Relaxed point defects in Sc5SbTe5 (C2/m)

Each is one defect in a periodic cell, named by the atoms that it adds and removes. Nearby atoms may have rearranged, and its site needn't be the most stable one. Unless it was free, the lattice is the bulk crystal's, which may come from another functional.

One interstitial Ne atom (NeSb6Sc30Te30), relaxed in r2SCAN+rVV10 with the lattice free:
67
Lattice="-13.0409 0.0001 -0.0068 9.1227 -8.7855 -7.8208 -9.1226 -8.7853 7.8206" pbc="T T T"
Sc -3.927 -8.806 -7.794
Sb 2.571 -8.806 -7.782
Te 6.497 -8.806 -6.468
Sc 0.023 -8.806 -6.435
Te 3.893 -11.73 -5.171
Te -2.652 -8.806 -5.16
Sc 3.851 -8.806 -5.201
Sc -2.675 -5.878 -5.205
Te 3.893 -5.882 -5.171
Te -5.229 -11.741 -3.888
Te 1.292 -8.806 -3.885
Te -5.229 -5.871 -3.887
Sc -1.263 -14.656 -2.568
Sc -7.782 -11.734 -2.571
Te -1.309 -11.73 -2.597
Te -7.805 -8.806 -2.616
Sc -1.268 -8.806 -2.568
Sc -7.782 -5.878 -2.571
Te -1.309 -5.882 -2.597
Sc -1.262 -2.956 -2.568
Te -7.82 -2.948 -2.605
Sc -10.485 -14.658 -1.305
Te -3.917 -14.662 -1.295
Te -10.428 -11.733 -1.292
Sc -3.967 -11.734 -1.294
Sc -10.481 -8.806 -1.342
Te -3.913 -8.806 -1.3
Te -10.428 -5.879 -1.292
Sc -3.967 -5.878 -1.294
Sc -10.485 -2.953 -1.305
Te -3.916 -2.951 -1.295
Sb -13.049 -14.664 0.019
Sc -6.531 -14.663 0.025
Sc -13.049 -11.735 0.02
Sb -6.531 -11.733 0.027
Sb -13.027 -8.806 0.006
Sc -6.53 -8.806 0.019
Sc -13.049 -5.877 0.02
Sb -6.531 -5.879 0.027
Sb -13.049 -2.948 0.019
Sc -6.531 -2.95 0.025
Te -9.152 -14.664 1.338
Sc -2.572 -14.664 1.347
Te -2.622 -11.736 1.347
Te -9.18 -8.806 1.271
Sc -2.531 -8.806 1.323
Te -2.622 -5.876 1.347
Te -9.152 -2.948 1.337
Sc -2.572 -2.949 1.347
Sc -9.095 -11.739 1.35
Sc -9.095 -5.873 1.351
Sc -5.276 -11.742 2.621
Sc -11.8 -8.806 2.613
Te -5.153 -8.806 2.61
Sc -5.276 -5.87 2.621
Sc -11.798 -2.949 2.616
Te -11.76 -11.734 2.65
Te -11.759 -5.878 2.65
Te -7.831 -11.905 3.936
Te -14.351 -8.806 3.933
Ne -7.83 -8.797 3.933
Te -7.831 -5.701 3.937
Te -16.943 -5.878 5.216
Sc -16.902 -8.806 5.253
Te -10.508 -8.806 5.262
Sc -13.13 -8.806 6.549
Te -19.523 -8.805 6.593
